Relaxed structures: F-43m ZnS(100) on P-43m Cu3TaS4(100)

4 cells of ZnS(100) on 2 of Cu3TaS4(100), with [011] along [011]; the film is strained by +1.4% and +1.4% in the plane and −1.7% along its normal. The learned potential PET-MAD placed the film on the substrate, for up to three pairs of terminations. DFT then relaxed up to 6 Å on each side of the interface, with the rest of the substrate held and the rest of the film rigid, and the same atoms of each slab alone.

The interface (24 Cu, 60 S, 8 Ta and 28 Zn atoms), relaxed in r2SCAN+rVV10:
120
Lattice="5.4481 5.4481 0 -5.4481 5.4481 0 0 0 51.84" pbc="T T F"
Cu 2.723 2.725 6.571
S 1.382 1.383 7.734
S -1.34 4.108 7.729
S 1.344 6.791 7.725
S -1.38 9.514 7.732
Ta -2.722 2.724 8.913
Ta 2.726 2.725 9.104
Cu 0.003 2.796 9.064
Cu 2.644 5.447 9.063
Cu -2.652 5.451 9.062
Cu 0 8.092 9.064
S 4.034 6.858 10.307
S 1.412 9.481 10.308
S 1.392 4.053 10.423
S -1.396 6.84 10.424
Cu 2.724 8.171 11.715
Cu 2.723 2.724 11.793
S 1.391 1.391 13.142
S -1.391 4.057 13.142
S 4.057 4.057 13.142
S 1.391 6.839 13.142
Ta -2.724 2.724 14.475
Cu 0 2.724 14.475
Ta 2.724 2.724 14.475
Cu -2.724 5.448 14.475
Cu 2.724 5.448 14.475
Cu 0 8.172 14.475
S -1.391 1.391 15.808
S -4.057 4.057 15.808
S 1.391 4.057 15.808
S -1.391 6.839 15.808
Cu -2.724 2.724 17.199
Cu 2.724 2.724 17.199
S 1.391 1.391 18.59
S -1.391 4.057 18.59
S 4.057 4.057 18.59
S 1.391 6.839 18.59
Ta -2.724 2.724 19.923
Cu 0 2.724 19.923
Ta 2.724 2.724 19.923
Cu -2.724 5.448 19.923
Cu 2.724 5.448 19.923
Cu 0 8.172 19.923
S -1.391 1.391 21.256
S -4.057 4.057 21.256
S 1.391 4.057 21.256
S -1.391 6.839 21.256
Cu -2.722 2.726 22.611
Cu 2.725 2.725 22.684
S -1.394 4.052 23.955
S 1.399 6.847 23.956
S 4.027 4.027 24.067
S -4.023 6.872 24.069
Ta -2.722 2.726 25.308
Cu -0.001 2.764 25.289
Cu -2.681 5.446 25.288
Cu 2.686 5.453 25.289
Cu 0.006 8.136 25.289
Ta 2.726 2.726 25.487
S -1.38 1.383 26.611
S -4.064 4.069 26.61
S 1.294 4.158 26.581
S -1.289 6.742 26.58
Cu -2.722 2.726 28.034
Zn 0.002 5.451 28.252
Zn -5.443 5.448 28.621
S 1.487 1.487 29.145
S 3.966 3.966 29.145
S -1.394 4.054 29.287
S 1.399 6.847 29.287
Zn 0.063 2.693 30.549
Zn 2.761 5.391 30.549
Zn -2.756 5.511 30.549
Zn -0.058 8.208 30.549
S -1.351 1.356 31.852
S -4.091 4.096 31.853
S 1.369 4.085 31.881
S -1.363 6.816 31.882
Zn 0.003 0.003 33.188
Zn -2.721 2.727 33.171
Zn 2.727 2.727 33.198
Zn 0.003 5.45 33.189
S 1.365 1.364 34.503
S -1.359 4.089 34.503
S 4.089 4.088 34.503
S 1.365 6.812 34.503
Zn 0.003 2.727 35.822
Zn -2.721 5.45 35.822
Zn 2.727 5.45 35.822
Zn 0.003 8.175 35.822
S -1.359 1.365 37.142
S -4.083 4.089 37.142
S 1.365 4.088 37.142
S -1.359 6.813 37.142
Zn 0.003 0.002 38.461
Zn -2.721 2.727 38.461
Zn 2.727 2.726 38.461
Zn 0.003 5.45 38.461
S 1.365 1.364 39.78
S -1.359 4.089 39.78
S 4.089 4.088 39.78
S 1.365 6.812 39.78
Zn 0.004 2.727 41.1
Zn -2.719 5.452 41.077
Zn 2.728 5.452 41.077
Zn 0.004 8.175 41.1
S -4.069 4.101 42.414
S 1.379 4.101 42.414
S -1.369 6.802 42.416
S 4.079 6.802 42.416
Zn -2.717 2.729 43.746
Zn -5.44 5.453 43.747
Zn 0.008 5.453 43.747
Zn -2.717 8.177 43.746
S 1.235 1.5 45.109
S -1.223 3.958 45.109
S 1.235 6.949 45.109
S -1.223 9.406 45.109
Zn -2.719 5.453 45.291
Zn 2.729 5.453 45.291

The strained slab of F-43m ZnS(100) alone (28 S and 28 Zn atoms), relaxed in r2SCAN+rVV10:
56
Lattice="5.4481 5.4481 0 -5.4481 5.4481 0 0 0 30.24" pbc="T T F"
Zn -5.443 5.451 6.969
Zn 0.004 5.451 6.97
S 1.498 6.948 7.149
S 1.499 1.499 7.15
S -1.493 3.957 7.153
S -1.491 9.404 7.152
Zn 0.001 2.728 8.513
Zn -2.724 5.45 8.512
Zn 2.725 5.452 8.511
Zn 0.002 8.175 8.514
S -1.348 1.353 9.849
S -4.093 4.098 9.85
S 1.356 4.099 9.849
S -1.348 6.8 9.849
Zn -2.719 2.726 11.156
Zn -5.443 5.451 11.178
Zn 0.005 5.45 11.177
Zn -2.719 8.174 11.155
S -1.356 4.087 12.483
S -4.08 6.811 12.483
S 1.368 6.811 12.483
S -1.356 9.535 12.483
Zn 0.006 2.725 13.802
Zn -2.718 5.449 13.802
Zn 2.73 5.449 13.802
Zn 0.006 8.173 13.802
S -1.356 1.363 15.122
S -4.08 4.087 15.122
S 1.368 4.087 15.122
S -1.356 6.811 15.122
Zn -2.718 2.725 16.441
Zn -5.442 5.449 16.441
Zn 0.006 5.449 16.441
Zn -2.718 8.173 16.441
S -1.356 4.087 17.76
S -4.08 6.811 17.76
S 1.368 6.811 17.76
S -1.356 9.535 17.76
Zn 0.007 2.726 19.08
Zn -2.716 5.451 19.057
Zn 2.732 5.451 19.057
Zn 0.007 8.174 19.08
S -4.066 4.1 20.394
S 1.382 4.1 20.394
S -1.366 6.8 20.395
S 4.082 6.8 20.395
Zn -2.713 2.728 21.726
Zn -5.437 5.451 21.727
Zn 0.011 5.451 21.727
Zn -2.713 8.176 21.726
S 1.238 1.499 23.089
S -1.22 3.957 23.089
S 1.238 6.947 23.089
S -1.22 9.405 23.089
Zn -2.716 5.452 23.271
Zn 2.732 5.452 23.271

The interface (24 Cu, 60 S, 8 Ta and 28 Zn atoms), relaxed in r2SCAN+rVV10:
120
Lattice="5.4481 5.4481 0 -5.4481 5.4481 0 0 0 56" pbc="T T F"
Cu 2.723 2.725 7.24
S 1.382 1.383 8.403
S -1.34 4.108 8.398
S 1.344 6.791 8.394
S -1.38 9.514 8.401
Ta -2.722 2.724 9.582
Cu 0.003 2.796 9.733
Cu 2.644 5.447 9.732
Cu -2.652 5.451 9.731
Cu 0 8.092 9.733
Ta 2.726 2.725 9.773
S 4.034 6.858 10.976
S 1.412 9.481 10.977
S 1.392 4.053 11.092
S -1.396 6.84 11.093
Cu 2.724 8.171 12.384
Cu 2.723 2.724 12.462
S 1.391 1.391 13.811
S -1.391 4.057 13.811
S 4.057 4.057 13.811
S 1.391 6.839 13.811
Ta -2.724 2.724 15.144
Cu 0 2.724 15.144
Ta 2.724 2.724 15.144
Cu -2.724 5.448 15.144
Cu 2.724 5.448 15.144
Cu 0 8.172 15.144
S -1.391 1.391 16.477
S -4.057 4.057 16.477
S 1.391 4.057 16.477
S -1.391 6.839 16.477
Cu -2.724 2.724 17.868
Cu 2.724 2.724 17.868
S 1.391 1.391 19.259
S -1.391 4.057 19.259
S 4.057 4.057 19.259
S 1.391 6.839 19.259
Ta -2.724 2.724 20.592
Cu 0 2.724 20.592
Ta 2.724 2.724 20.592
Cu -2.724 5.448 20.592
Cu 2.724 5.448 20.592
Cu 0 8.172 20.592
S -1.391 1.391 21.925
S -4.057 4.057 21.925
S 1.391 4.057 21.925
S -1.391 6.839 21.925
Cu -2.695 2.753 23.288
Cu 2.716 2.716 23.355
S 1.41 6.861 24.632
S 4.036 4.038 24.74
S -1.363 4.083 24.669
S -4.043 6.851 24.771
Ta -2.707 2.741 25.972
Cu 0.007 2.787 26.031
Cu -2.656 5.456 26.032
Cu 2.654 5.453 25.988
Cu 0.005 8.108 25.989
Ta 2.73 2.73 26.145
S 4.021 6.824 27.341
S 1.379 9.471 27.342
S 1.356 4.11 27.354
S -1.336 6.807 27.354
Cu 2.284 7.732 28.528
S 1.266 1.265 29.818
S 1.129 6.576 29.959
Zn 0.316 2.37 31.408
Zn -3.076 5.764 31.407
Zn 2.406 5.714 31.52
Zn 0.269 7.853 31.52
S 1.319 4.028 32.714
S -1.418 6.766 32.714
S 4.061 6.792 32.696
S 1.346 9.508 32.695
Zn -0.065 5.382 34.032
Zn 2.699 8.145 34.039
Zn -0.057 10.837 34.023
Zn -2.757 8.138 34.051
S 1.317 6.764 35.341
S -1.405 4.041 35.369
S -4.135 6.759 35.351
S -1.401 9.493 35.36
Zn -0.044 2.679 36.674
Zn -2.768 5.403 36.674
Zn 2.68 5.403 36.674
Zn -0.044 8.127 36.674
S 1.319 4.041 37.993
S -1.405 6.765 37.993
S 4.043 6.765 37.993
S 1.318 9.489 37.993
Zn -0.043 5.403 39.312
Zn -2.767 8.127 39.312
Zn 2.68 8.127 39.312
Zn -0.044 10.851 39.312
S -1.405 4.041 40.631
S -4.13 6.765 40.631
S 1.318 6.765 40.631
S -1.406 9.489 40.631
Zn -0.044 2.679 41.951
Zn -2.768 5.403 41.951
Zn 2.68 5.403 41.951
Zn -0.044 8.127 41.951
S 1.319 4.041 43.252
S -1.405 6.764 43.282
S 4.043 6.764 43.282
S 1.319 9.489 43.252
Zn 2.665 2.699 44.584
Zn -0.021 5.384 44.586
Zn 2.665 8.147 44.584
Zn -0.021 10.833 44.586
S -1.406 4.043 45.916
S 4.042 4.043 45.916
S -4.127 6.768 45.916
S 1.321 6.768 45.916
Zn -0.37 2.357 47.147
Zn -2.438 5.737 47.15
Zn 3.01 5.737 47.15
Zn -0.37 7.805 47.147
S -1.396 6.764 48.746
S 4.052 6.764 48.746

The strained slab of F-43m ZnS(100) alone (28 S and 28 Zn atoms), relaxed in r2SCAN+rVV10:
56
Lattice="5.4481 5.4481 0 -5.4481 5.4481 0 0 0 32" pbc="T T F"
S 1.324 1.325 6.546
S 1.324 6.773 6.546
Zn 0.303 2.357 8.157
Zn -3.092 5.751 8.156
Zn 2.356 5.751 8.156
Zn 0.303 7.805 8.157
S 1.33 4.052 9.394
S -1.395 6.777 9.394
S 4.053 6.776 9.394
S 1.33 9.5 9.394
Zn -0.052 5.395 10.725
Zn -2.738 8.156 10.726
Zn 2.71 8.156 10.726
Zn -0.052 10.843 10.725
S -4.118 6.774 12.033
S 1.33 6.774 12.033
S -1.393 4.05 12.055
S -1.393 9.498 12.055
Zn -0.031 2.688 13.361
Zn -2.755 5.412 13.361
Zn 2.693 5.412 13.361
Zn -0.031 8.136 13.361
S 1.331 4.05 14.68
S -1.393 6.774 14.68
S 4.055 6.774 14.68
S 1.331 9.498 14.68
Zn -0.031 5.412 16
Zn -2.755 8.136 16
Zn 2.693 8.136 16
Zn -0.031 10.86 16
S -1.393 4.05 17.319
S -4.117 6.774 17.319
S 1.331 6.774 17.319
S -1.393 9.498 17.319
Zn -0.031 2.688 18.638
Zn -2.755 5.412 18.638
Zn 2.693 5.412 18.638
Zn -0.031 8.136 18.638
S 1.331 4.05 19.94
S 1.331 9.498 19.94
S -1.392 6.773 19.97
S 4.056 6.773 19.97
Zn 2.677 2.708 21.271
Zn -0.009 5.394 21.273
Zn 2.677 8.156 21.271
Zn -0.009 10.842 21.273
S -1.394 4.053 22.604
S -4.114 6.777 22.604
S 1.334 6.777 22.604
S -1.394 9.501 22.604
Zn -0.358 2.366 23.834
Zn -2.425 5.746 23.837
Zn 3.023 5.746 23.837
Zn -0.358 7.814 23.834
S -1.384 6.773 25.434
S 4.064 6.773 25.434
